Relaxed structures: amorphous In56Mg26Si18 oxide

A learned potential made each cell by melting and quenching, and DFT then relaxed it at 0 K.

A cell of the glass, with its volume free (In22Mg10O57Si7), relaxed in r2SCAN+rVV10:
96
Lattice="10.748 0 0 0 10.748 0 0 0 10.748" pbc="T T T"
O 6.923 2.659 0.246
In 10.459 9.125 0.324
O 0.45 4.004 0.448
Mg 8.535 1.592 0.468
O 5.687 8.043 0.523
Si 3.193 1.169 0.739
O 7.259 10.718 0.749
O 10.055 0.372 0.79
O 4.036 2.597 0.794
O 1.757 8.863 0.847
O 1.675 1.503 1.144
In 7.028 4.621 1.188
In 5.852 1.404 1.598
O 2.584 4.887 1.723
O 4.009 0.246 1.782
Mg 2.065 7.116 1.838
Si 0.962 4.579 1.873
O 9.267 8.466 1.886
O 0.358 6.058 2.026
Si 5.445 7.671 2.081
O 9.055 2.353 2.234
O 5.802 6.075 2.288
O 3.879 7.786 2.461
In 0.065 1.259 2.578
In 7.937 9.886 2.578
Mg 9.438 6.75 2.667
Mg 2.825 9.606 2.686
O 5.989 3.366 2.752
In 3.964 3.975 2.935
O 8.165 5.258 2.968
O 0.632 3.566 3.122
O 6.341 8.537 3.161
O 6.474 0.485 3.416
O 1.687 8.035 3.546
O 1.426 0.189 3.704
In 9.324 3.732 3.743
O 9.468 10.575 3.863
In 6.306 5.521 4.298
In 0.218 9.111 4.342
O 4.008 2.444 4.39
O 3.729 9.715 4.439
O 4.14 5.472 4.511
O 9.736 7.378 4.53
Mg 3.307 7.527 4.534
In 6.23 2.171 4.635
Mg 5.612 9.837 4.668
O 8.339 2.364 5.033
In 2.869 0.654 5.222
O 7.375 6.767 5.533
O 9.431 4.981 5.585
Si 8.998 6.565 5.706
In 9.413 0.665 5.828
O 6.144 3.961 5.758
O 5.805 0.677 6.095
In 3.984 3.838 6.178
O 0.101 9.945 6.244
O 5.383 8.714 6.344
O 2.944 7.76 6.461
O 2.542 2.168 6.569
O 2.249 4.897 6.75
O 10.174 2.271 6.929
In 8.452 3.516 6.853
O 7.995 10.177 6.925
Mg 7.066 8.08 7.013
Si 3.971 8.87 7.137
O 9.175 7.261 7.183
O 3.283 10.356 7.238
Si 6.748 0.45 7.422
In 1.011 3.416 7.449
O 7.365 1.908 7.842
In 2.112 6.503 7.981
In 10.232 9.017 7.959
Mg 3.395 1.394 8.229
O 7.704 4.758 8.225
O 4.504 3.136 8.288
O 10.625 4.849 8.71
O 4.036 8.359 8.721
O 6.035 10.553 8.704
O 6.735 7.46 8.816
O 0.978 7.886 8.89
Mg 8.433 6.431 9.001
In 6.411 3.424 9.09
O 1.983 2.711 9.197
O 0.578 10.397 9.235
In 2.423 9.332 9.624
O 3.189 6 9.663
Mg 5.065 6.83 9.721
O 9.012 8.586 9.652
O 9.528 2.693 9.868
O 3.281 0.493 10.011
In 6.949 9.209 10.007
In 0.521 1.509 10.088
In 3.502 4.051 10.059
Si 9.988 4.26 10.091
O 5.57 4.952 10.387
O 8.819 5.245 10.699

A cell of the glass, with its volume free (In22Mg11O58Si7), relaxed in r2SCAN+rVV10:
98
Lattice="10.7302 0 0 0 10.7302 0 0 0 10.7302" pbc="T T T"
O 1.423 7.939 0.102
O 8.542 0.029 0.374
O 3.554 3.313 0.449
O 10.54 2.37 0.748
O 6.922 5.873 0.934
O 9.004 7.645 1.023
O 0.488 10.528 1.214
O 7.943 3.19 1.43
Mg 9.962 4.161 1.408
O 5.174 0.903 1.486
In 7.236 1.207 1.601
O 3.283 9.713 1.563
Mg 9.443 9.497 1.685
Si 0.468 1.306 1.807
Si 8.061 6.596 1.847
O 4.66 7.385 1.848
In 2.573 7.745 1.773
Mg 2.499 3.781 1.916
In 5.565 9.368 2.038
O 0.903 4.803 2.077
O 1.936 1.902 2.239
O 8.922 5.426 2.626
O 7.541 10.042 2.565
In 3.437 0.553 2.869
O 7.234 7.299 3.104
O 10.255 1.357 3.172
O 3.452 5.052 3.199
In 5.264 6.299 3.488
O 1.53 7.515 3.496
In 7.889 3.75 3.559
O 9.778 9.026 3.601
O 7.413 1.739 3.698
In 1.298 5.478 3.972
O 5.008 9.95 4.048
In 8.769 0.112 4.248
O 6.098 4.537 4.155
O 1.926 0.157 4.39
O 4.097 1.725 4.504
In 4.137 3.735 4.645
In 8.824 7.468 4.624
In 0.864 9.107 4.677
In 5.979 1.001 4.999
In 0.622 1.893 4.993
O 1.812 3.572 4.965
O 9.392 3.28 5.081
O 10.051 5.812 5.169
O 4.498 7.345 5.166
O 10.304 0.25 5.753
O 7.45 10.342 5.78
O 2.073 6.162 5.912
O 7.278 7.387 5.948
In 5.851 8.895 5.944
In 3.153 0.081 6.078
Si 9.541 4.521 6.113
O 2.468 8.774 6.124
Si 3.245 7.29 6.241
O 10.3 8.188 6.185
O 6.488 2.441 6.508
O 4.22 4.404 6.533
Mg 2.299 4.246 6.847
O 5.029 10.699 6.764
Mg 0.421 6.585 6.909
O 8.232 4.962 6.97
O 2.014 1.482 7.084
O 0.137 4.412 7.065
In 6.017 4.213 7.477
In 9.897 9.748 7.462
O 3.757 7.053 7.705
In 7.684 6.967 7.908
In 6.742 1.047 7.966
O 6.209 8.721 8.22
O 8.465 0.038 8.49
Si 1.482 1.129 8.602
O 0.724 10.39 8.727
O 0.271 2.236 8.82
O 2.459 4.034 8.822
O 0.824 6.411 8.779
O 9.109 8.089 8.904
O 6.534 5.678 9.009
In 0.417 4.35 9.175
O 7.751 2.561 9.271
O 5.061 3.431 9.251
Mg 2.643 7.181 9.299
Si 5.219 9.36 9.4
O 5.528 0.25 9.485
O 3.692 8.947 9.603
O 2.598 0.984 9.755
In 9.412 1.429 9.876
Si 3.731 4.219 9.853
Mg 7.894 9.357 9.857
Mg 10.366 7.117 10.236
In 7.52 4.298 10.342
O 3.814 5.797 10.258
O 9.598 5.028 10.374
Mg 4.347 1.598 10.459
Mg 2.027 9.901 10.583
Mg 5.446 6.747 10.723
O 6.124 8.723 10.695

A cell of the glass, with its volume free (In22Mg10O57Si7), relaxed in r2SCAN+rVV10:
96
Lattice="10.6841 0 0 0 10.6841 0 0 0 10.6841" pbc="T T T"
In 8.122 3.724 0.086
Si 0.51 4.889 0.171
O 6.996 5.45 0.321
O 9.376 7.743 0.295
O 1.373 3.472 0.381
In 3.811 7.281 0.944
Mg 7.522 7.395 0.888
O 6.735 2.341 1.007
O 3.984 3.265 1.068
Mg 5.342 4.715 1.225
O 9.881 0.927 1.407
Si 2.45 2.994 1.518
O 0.171 5.544 1.605
Mg 0.311 7.574 1.564
O 2.347 1.328 1.787
O 5.593 8.076 1.811
O 8.878 3.554 2.15
O 2.187 7.509 2.215
O 7.026 10.155 2.309
In 7.954 1.308 2.38
O 4.197 10.145 2.432
O 4.456 5.886 2.484
Si 5.64 9.416 2.73
O 2.065 3.766 2.867
O 7.902 7.237 2.851
O 0.035 9.019 2.898
Si 3.295 0.677 3.034
O 6.423 4.476 2.999
Mg 0.25 0.484 3.077
Mg 10.564 4.339 3.206
Si 7.908 3.952 3.417
Mg 6.114 6.593 3.403
In 2.681 5.795 3.46
In 8.744 8.946 3.517
O 4.267 1.748 3.654
Mg 1.788 8.686 3.824
O 9.127 0.299 3.959
O 2.132 10.671 3.964
O 7.546 2.518 4.155
O 0.133 2.512 4.27
O 5.749 9.009 4.312
In 5.114 3.44 4.372
O 8.825 4.862 4.363
O 0.935 5.379 4.561
O 2.957 7.401 4.904
O 3.584 4.612 5.139
O 6.217 5.918 5.315
In 1.698 3.513 5.358
In 9.271 1.775 5.494
O 8.388 8.389 5.623
O 0.873 8.895 5.718
In 8.256 6.29 5.84
Mg 1.819 10.648 6.037
O 2.585 1.811 6.14
In 1.145 6.814 6.089
O 5.641 2.514 6.162
In 4.36 6.562 6.249
In 6.561 9.457 6.179
O 8.187 0.077 6.707
O 0.085 0.733 6.794
O 10.056 6.164 6.801
In 9.872 9.449 6.805
O 8.598 2.995 7.079
In 6.594 4.004 7.163
In 4.253 1.499 7.335
O 5.413 8.126 7.288
O 1.068 3.859 7.513
O 2.572 6.568 7.596
O 5.834 0.179 7.832
O 4.92 5.157 7.771
Mg 9.806 4.589 7.916
O 7.755 5.538 7.887
O 2.671 0.008 7.99
In 1.372 1.896 8.089
In 7.703 1.369 8.239
O 10.525 8.343 8.465
In 3.05 4.817 8.809
O 3.432 2.691 8.916
O 6.49 2.898 9.051
Mg 1.741 7.575 9.08
In 5.169 9.273 9.11
In 6.169 6.244 9.155
O 9 1.979 9.791
O 0.812 1.014 9.934
O 9.895 4.546 9.932
O 6.645 8.102 9.897
O 3.377 8.415 9.883
O 9.299 10.193 9.863
O 1.512 5.86 10.011
Si 10.083 8.759 9.979
In 2.44 10.344 10.124
O 4.375 5.699 10.329
O 4.437 0.171 10.368
In 5.073 2.091 10.41
Si 9.966 0.885 10.489
O 0.905 8.912 10.655

A cell of the glass, with its volume free (In22Mg10O57Si7), relaxed in r2SCAN+rVV10:
96
Lattice="10.7659 0 0 0 10.7659 0 0 0 10.7659" pbc="T T T"
O 1.732 5.508 0.011
O 5.871 6.073 0.034
O 10.182 2.422 0.268
In 3.3 0.675 0.387
In 10.608 0.381 0.527
In 7.959 2.591 0.604
O 8.178 7.826 0.802
In 6.971 9.594 0.823
In 4.062 8.303 0.929
O 6.025 3.214 1.317
O 10.136 5.208 1.285
O 7.778 0.633 1.474
In 7.893 5.863 1.598
Mg 10.024 7.945 1.639
O 3.684 3.956 1.899
O 2.902 9.793 1.968
O 4.318 1.367 2.09
Mg 10.56 3.284 2.236
O 10.521 9.749 2.154
In 2.208 5.443 2.278
O 3.743 6.802 2.32
O 5.622 8.856 2.33
Si 4.83 2.884 2.395
O 0.917 7.157 2.443
O 0.532 1.376 2.467
O 8.604 3.225 2.655
Si 10.756 0.116 3.336
O 9.06 7.122 3.292
In 7.661 1.524 3.438
O 6.787 5.884 3.388
In 4.458 10.472 3.401
O 0.837 4.504 3.464
In 1.86 8.617 3.485
O 5.323 2.955 3.928
In 5.048 7.257 3.907
Mg 10.713 6.198 3.978
O 9.343 0.45 4.051
Si 7.897 6.673 4.343
O 6.376 0.115 4.354
O 0.838 10.169 4.539
O 3.655 8.765 4.572
O 6.922 7.775 5.028
O 3.806 0.754 5.097
O 4.009 5.95 5.172
O 0.922 7.457 5.193
Mg 4.403 4.075 5.252
Mg 9.097 3.799 5.39
O 8.759 5.74 5.369
O 7.824 2.298 5.494
O 0.024 2.608 5.515
Mg 5.561 1.534 5.555
O 2.637 3.783 6.035
In 6.891 9.625 6.023
In 9.49 1.024 6.056
In 2.23 6.182 6.183
Mg 10.678 8.861 6.258
Si 1.085 3.465 6.394
O 0.417 4.968 6.423
In 3.277 9.996 6.352
O 8.879 9.867 6.57
O 5.171 3.074 6.738
O 5.094 9.101 7.029
O 6.561 0.689 7.306
O 8.852 3.843 7.42
O 1.424 9.65 7.353
In 9.512 5.868 7.576
In 7.026 2.787 7.71
O 1.339 2.763 7.898
O 9.992 7.83 7.859
O 3.486 0.655 8.024
O 10.206 1.021 8.014
In 3.564 2.833 8.044
O 1.776 6.694 8.164
Mg 1.426 0.684 8.272
Mg 8.595 0.016 8.695
In 5.375 10.337 8.678
O 7.765 6.471 8.773
In 10.01 2.897 8.983
O 6.14 4.222 8.987
O 3.595 5.026 9.048
In 0.828 8.632 9.132
O 10.456 4.935 9.31
O 8.016 1.895 9.381
Si 2.601 6.21 9.472
O 7.233 9.557 9.461
Mg 8.683 8.091 9.57
Si 6.938 5.445 9.691
O 9.868 9.763 9.915
O 3.83 2.422 10.079
O 2.986 7.684 10.056
O 1.59 0.065 10.164
O 10.598 7.295 10.518
In 4.683 4.224 10.699
O 7.999 4.65 10.69
Si 0.057 5.691 10.684
O 4.847 10.059 10.672

A cell of the glass, with its volume free (In22Mg10O57Si7), relaxed in r2SCAN+rVV10:
96
Lattice="10.6513 0 0 0 10.6513 0 0 0 10.6513" pbc="T T T"
In 5.454 8.179 0.453
In 2.973 5.211 0.801
Mg 9.006 3.53 0.887
In 0.201 7.054 1.031
O 5.04 1.401 1.098
O 4.988 4.383 1.149
O 7.438 10.166 1.227
O 1.955 0.894 1.502
O 10.075 5.197 1.616
In 3.379 2.342 1.774
O 10.538 2.526 1.85
O 7.469 4.688 1.8
In 2.5 9.574 1.88
O 5.873 6.805 2.093
O 4.648 9.353 2.119
Si 5.978 5.17 2.177
O 1.9 7.531 2.246
O 9.384 7.723 2.402
O 2.556 4.182 2.535
In 6.009 0.378 2.607
In 8.901 9.758 2.644
O 0.374 9.738 2.803
O 7.035 2.105 3.001
In 0.434 4.13 3.141
In 8.682 5.863 3.058
Mg 5.49 8.219 3.398
In 0.744 1.027 3.632
O 9.276 0.921 3.706
O 5.507 4.867 3.735
O 7.08 9.311 3.739
O 4.13 1.95 3.829
In 0.596 7.949 3.962
Si 8.2 2.118 4.097
O 2.587 10.519 4.051
O 8.928 3.59 4.255
Mg 3.203 3.603 4.36
O 10.484 5.883 4.422
O 1.356 2.93 4.517
O 7.583 6.145 4.763
Si 3.648 0.777 4.903
O 3.498 5.351 5.065
Si 5.085 5.761 5.053
O 5.138 7.389 5.07
In 7.665 8.106 5.402
O 9.553 9.003 5.373
O 4.908 10.516 5.39
O 7.703 1.513 5.532
O 1.607 8.005 5.726
O 0.427 0.843 5.911
In 8.933 4.998 6.03
O 2.933 1.504 6.192
In 9.227 0.235 6.318
Mg 1.035 2.655 6.459
O 5.631 5.263 6.512
In 2.374 6.234 6.519
Mg 6.27 0.797 6.637
Mg 4.617 8.774 6.569
O 5.332 2.568 6.823
Mg 10.564 7.995 6.86
O 6.633 9.075 6.944
O 10.185 3.776 7.14
O 8.816 6.957 7.081
Mg 1.76 0.113 7.248
Si 6.018 3.908 7.349
O 2.265 4.233 7.417
O 7.603 3.99 7.5
O 3.808 7.208 7.742
O 3.57 9.913 7.876
O 8.07 0.87 7.998
O 0.921 6.725 7.981
O 0.253 9.61 8.014
In 3.393 2.62 8.179
In 7.543 7.906 8.43
O 1.531 1.67 8.504
Mg 8.808 2.792 8.483
In 0.632 4.752 8.735
O 5.228 4.154 8.814
Mg 4.924 6.105 8.925
O 4.648 1.28 9.168
In 2.376 7.776 9.305
Si 4.303 10.331 9.286
Si 10.347 9.615 9.542
O 8.842 8.972 9.599
O 5.813 9.7 9.6
O 6.48 6.885 9.757
O 10.122 3.468 9.852
In 7.781 0.291 10.012
O 10.083 0.401 10.24
O 7.701 2.442 10.279
O 1.376 5.946 10.358
O 0.715 8.667 10.41
O 3.319 9.554 10.367
In 5.711 2.846 10.463
O 2.803 3.258 10.479
O 3.896 6.81 10.49
In 0.868 1.973 10.576

A cell of the glass, with its volume free (In22Mg10O57Si7), relaxed in r2SCAN+rVV10:
96
Lattice="10.8259 0 0 0 10.8259 0 0 0 10.8259" pbc="T T T"
Si 7.758 3.192 0.039
O 6.235 2.659 0.235
Mg 4.079 5.843 0.291
In 7.24 6.262 0.438
In 1.253 9.708 0.38
In 1.705 2.14 0.611
O 3.698 2.859 0.973
In 8.369 9.125 0.989
O 0.103 6.181 1.384
Si 4.338 9.196 1.403
O 10.392 9.252 1.415
O 8.374 3.596 1.469
O 2.774 8.637 1.457
O 5.932 5.376 1.685
O 1.494 0.443 1.847
O 8.493 7.109 2.048
O 1.261 3.567 2.057
O 3.28 5.89 2.194
Mg 1.694 7.016 2.236
O 5.362 8.242 2.265
O 4.482 10.591 2.283
Mg 10.265 3.336 2.633
Si 9.896 6.469 2.609
O 9.423 1.616 2.714
O 7.972 10.062 2.695
In 10.292 10.689 2.863
In 3.116 3.854 2.967
In 7.157 4.349 3.037
O 9.405 5.068 3.35
In 4.963 6.421 3.36
In 2.876 0.19 3.554
O 0.072 7.253 3.668
In 6.156 9.993 3.656
O 5.036 4.127 3.819
O 2.916 2.098 4.173
O 1.098 10.11 4.275
Mg 8.652 1.678 4.499
O 6.632 5.972 4.589
O 10.587 2.874 4.692
O 7.694 3.389 4.84
O 2.324 4.75 4.911
O 6.993 0.656 4.981
O 3.73 7.071 5.095
O 4.313 10.354 5.084
O 9.662 0.035 5.186
O 6.688 8.819 5.316
In 9.471 4.41 5.424
In 1.607 2.74 5.592
Mg 0.103 7.321 5.647
Si 0.336 10.398 5.688
In 5.878 4.214 5.766
Si 2.937 5.856 5.927
O 9.347 6.285 6.277
In 7.281 7.06 6.267
In 8.089 10.062 6.317
In 5.594 0.904 6.465
In 4.273 8.758 6.457
O 1.077 0.672 6.618
O 0.113 9.068 6.59
O 1.673 6.604 6.665
O 4.914 2.724 6.767
O 3.978 5.217 7.024
O 9.604 3.448 7.337
O 6.944 5.215 7.397
O 5.534 7.534 7.536
O 1.857 3.133 7.566
O 7.654 0.802 7.686
O 8.186 8.505 7.689
O 5.283 10.217 7.868
O 2.763 9.105 7.999
Mg 3.669 3.428 8.079
Mg 0.915 10.203 8.239
In 8.883 5.086 8.291
In 0.156 2.358 8.426
Mg 5.329 5.803 8.48
O 10.04 0.456 8.742
In 1.725 7.257 8.66
Mg 9.599 7.991 8.995
Si 8.446 0.689 9.112
O 10.436 6.188 9.088
In 6.396 8.693 9.149
In 3.778 10.668 9.233
O 4.237 1.868 9.389
O 0.487 8.755 9.502
O 4.575 4.331 9.728
O 1.852 0.419 9.851
O 8.519 2.104 9.942
O 7.806 4.619 10.039
O 7.773 10.349 10.033
O 5.54 6.882 10.142
O 0.507 3.285 10.213
O 2.35 6.15 10.216
O 8.108 7.808 10.241
Si 4.728 2.91 10.54
Mg 0.629 5.222 10.6
O 4.783 9.522 10.689
